Relaxed crystal structures

SrCd4Ge2 (Cmmm), relaxed in r2SCAN:
{"group": "Cmmm", "cell": {"a": 4.455, "b": 16.251, "c": 4.46}, "sites": [["Sr", "2a", 0, 0, 0], ["Cd", "4i", 0, 0.3133, 0], ["Cd", "4j", 0, 0.1812, 0.5], ["Ge", "4j", 0, 0.4213, 0.5]]}

Sr5Cd3 (I4/mcm), relaxed in r2SCAN:
{"group": "I4/mcm", "cell": {"a": 8.737, "c": 16.531}, "sites": [["Sr", "4c", 0, 0, 0], ["Sr", "16l", 0.1699, 0.6699, 0.1472], ["Cd", "4a", 0, 0, 0.25], ["Cd", "8h", 0.3797, 0.8797, 0]]}

Sr2Cd3 (Cmcm), relaxed in r2SCAN:
{"group": "Cmcm", "cell": {"a": 4.239, "b": 30.31, "c": 5.004}, "sites": [["Sr", "4c", 0, 0.0708, 0.25], ["Sr", "4c", 0, 0.7939, 0.25], ["Cd", "4c", 0, 0.3823, 0.25], ["Cd", "4c", 0, 0.4766, 0.25], ["Cd", "4c", 0, 0.67, 0.25]]}

SrCd2 (Imma), relaxed in r2SCAN:
{"group": "Imma", "cell": {"a": 5.084, "b": 8.113, "c": 8.447}, "sites": [["Sr", "4e", 0, 0.25, 0.0482], ["Cd", "8h", 0, 0.0585, 0.6643]]}

SrCd2Ge2 (I4/mmm), relaxed in r2SCAN:
{"group": "I4/mmm", "cell": {"a": 4.535, "c": 11.641}, "sites": [["Sr", "2a", 0, 0, 0], ["Cd", "4d", 0, 0.5, 0.25], ["Ge", "4e", 0, 0, 0.3913]]}

SrGe3 (I4/mmm), relaxed in r2SCAN:
{"group": "I4/mmm", "cell": {"a": 7.761, "c": 12.101}, "sites": [["Sr", "4d", 0, 0.5, 0.25], ["Sr", "4e", 0, 0, 0.1719], ["Ge", "8i", 0.3383, 0, 0], ["Ge", "16m", 0.1819, 0.1819, 0.3957]]}

SrGe3 (P63/mmc), relaxed in r2SCAN:
{"group": "P6_3/mmc", "cell": {"a": 6.557, "c": 5.081}, "sites": [["Sr", "2c", "1/3", "2/3", 0.25], ["Ge", "6h", 0.8679, 0.7358, 0.25]]}
